Relaxed point defects in BAs (P63mc)

Each is one defect in a periodic cell, named by the atoms that it adds and removes. Nearby atoms may have rearranged, and its site needn't be the most stable one. Unless it was free, the lattice is the bulk crystal's, which may come from another functional.

As in place of one B atom (As55B53, charge +1, atomic moments summing to 0.5 μB), loosely relaxed in r2SCAN+rVV10:
108
Lattice="10.1104 0 0 5.0552 8.7559 0 0 0 16.5837" pbc="T T T"
B 1.697 2.94 0.001
B 8.395 2.932 0.006
B 6.741 5.802 0.003
As 5.061 8.734 0.025
As 5.05 2.917 2.076
As 8.42 2.922 2.094
As 11.79 2.924 2.088
As 6.738 5.835 2.09
As 10.108 5.837 2.084
As 13.475 5.838 2.082
As 8.427 8.749 2.085
As 11.79 8.752 2.082
As 10.116 0.013 2.414
B 3.368 1.945 2.772
B 6.736 1.945 2.774
B 10.109 2.001 2.835
B 5.052 4.863 2.773
B 8.427 4.87 2.784
B 11.794 4.872 2.781
B 6.779 7.762 2.828
B 10.113 7.782 2.781
B 13.45 7.769 2.818
As 3.369 1.946 4.839
As 6.739 1.946 4.84
As 5.054 4.866 4.839
As 8.427 4.867 4.849
As 11.794 4.869 4.847
As 10.112 7.782 4.847
As 10.11 1.977 4.887
As 6.762 7.773 4.883
As 13.464 7.776 4.877
B 1.69 0.979 5.537
B 5.057 0.976 5.525
B 8.425 0.981 5.536
B 3.372 3.895 5.525
B 6.742 3.895 5.525
B 5.059 6.81 5.534
B 11.787 6.808 5.548
B 10.114 3.914 5.553
B 8.443 6.807 5.551
As 1.69 0.978 7.599
As 5.058 0.978 7.591
As 8.426 0.979 7.598
As 3.374 3.894 7.59
As 6.742 3.894 7.59
As 10.114 3.901 7.606
As 5.058 6.812 7.597
As 8.433 6.811 7.605
As 11.795 6.812 7.603
B 0.006 0.006 8.282
B 3.378 0.007 8.281
B 6.744 0.008 8.28
B 1.693 2.926 8.282
B 5.061 2.924 8.279
B 8.429 2.927 8.281
B 3.376 5.841 8.28
B 6.746 5.841 8.28
B 10.116 5.843 8.283
As 10.116 5.842 10.346
As 0.005 0.006 10.369
As 3.378 0.007 10.365
As 6.744 0.007 10.364
As 1.693 2.925 10.365
As 5.061 2.925 10.366
As 8.429 2.926 10.365
As 3.375 5.841 10.363
As 6.746 5.841 10.364
B 10.114 3.902 11.038
B 8.437 6.809 11.035
B 11.79 6.809 11.032
B 1.689 0.977 11.058
B 5.058 0.978 11.061
B 8.427 0.978 11.057
B 3.375 3.895 11.06
B 6.743 3.895 11.06
B 5.058 6.813 11.056
As 1.692 0.977 13.121
As 5.056 0.975 13.123
As 8.42 0.978 13.118
As 3.371 3.894 13.123
As 6.741 3.894 13.123
As 10.111 3.908 13.09
As 5.056 6.806 13.118
As 8.442 6.801 13.085
As 11.781 6.802 13.082
B 3.372 1.948 13.814
B 6.736 1.948 13.814
B 10.107 1.963 13.765
B 5.054 4.862 13.813
B 8.424 4.863 13.806
B 11.794 4.864 13.807
B 6.761 7.769 13.756
B 10.11 7.782 13.806
B 13.455 7.77 13.752
As 10.108 2.176 15.799
As 6.977 7.657 15.781
As 13.235 7.653 15.772
As 3.369 1.945 15.88
As 6.733 1.943 15.879
As 5.049 4.867 15.878
As 8.423 4.861 15.882
As 11.794 4.862 15.881
As 10.11 7.785 15.881
B 6.697 0.003 16.578
B 5.049 2.918 16.572
B 3.351 5.803 16.578
B 10.106 5.835 16.58
B 8.46 8.755 16.581
